Relaxed structures: PbTe

In PbTe, one Pb atom in 16 was replaced by Li, Zn or Au. All runs used one cell of 32 atoms, in which the atoms and the lattice relaxed.

Li substituting for Pb in PbTe (Fm-3m), 1 in 16, relaxed in r2SCAN (VASP):
{"group": "Im-3m", "cell": {"a": 12.987}, "sites": [["Li", "2a", 0, 0, 0], ["Pb", "6b", 0, 0, 0.5], ["Pb", "24h", 0, 0.248, 0.248], ["Te", "8c", 0.25, 0.25, 0.25], ["Te", "12d", 0, 0.25, 0.5], ["Te", "12e", 0, 0, 0.2455]]}

Li substituting for Pb in PbTe (Fm-3m), 1 in 16, relaxed in PBEsol (VASP):
{"group": "Im-3m", "cell": {"a": 12.806}, "sites": [["Li", "2a", 0, 0, 0], ["Pb", "6b", 0, 0, 0.5], ["Pb", "24h", 0, 0.2482, 0.2482], ["Te", "8c", 0.25, 0.25, 0.25], ["Te", "12d", 0, 0.25, 0.5], ["Te", "12e", 0, 0, 0.2449]]}

Zn substituting for Pb in PbTe (Fm-3m), 1 in 16, relaxed in PBEsol (SIESTA):
{"group": "R3m", "cell": {"a": 18.24, "c": 11.233}, "sites": [["Pb", "9b", 0.0076, 0.5038, 0.2181], ["Pb", "9b", 0.085, 0.17, 0.897], ["Pb", "9b", 0.1647, 0.0823, 0.5655], ["Pb", "18c", 0.0001, 0.2491, 0.2335], ["Te", "3a", 0, 0, 0.7388], ["Te", "9b", 0.0811, 0.1622, 0.3975], ["Te", "9b", 0.1611, 0.0806, 0.0741], ["Te", "9b", 0.1669, 0.3339, 0.0708], ["Te", "18c", 0.0013, 0.2514, 0.7339], ["Zn", "3a", 0, 0, 0.1425]]}

Au substituting for Pb in PbTe (Fm-3m), 1 in 16, relaxed in r2SCAN (VASP):
{"group": "Im-3m", "cell": {"a": 12.966}, "sites": [["Au", "2a", 0, 0, 0], ["Pb", "6b", 0, 0, 0.5], ["Pb", "24h", 0, 0.2489, 0.2489], ["Te", "8c", 0.25, 0.25, 0.25], ["Te", "12d", 0, 0.25, 0.5], ["Te", "12e", 0, 0, 0.2381]]}

Au substituting for Pb in PbTe (Fm-3m), 1 in 16, relaxed in PBEsol (VASP):
{"group": "Im-3m", "cell": {"a": 12.784}, "sites": [["Au", "2a", 0, 0, 0], ["Pb", "6b", 0, 0, 0.5], ["Pb", "24h", 0, 0.2492, 0.2492], ["Te", "8c", 0.25, 0.25, 0.25], ["Te", "12d", 0, 0.25, 0.5], ["Te", "12e", 0, 0, 0.2354]]}
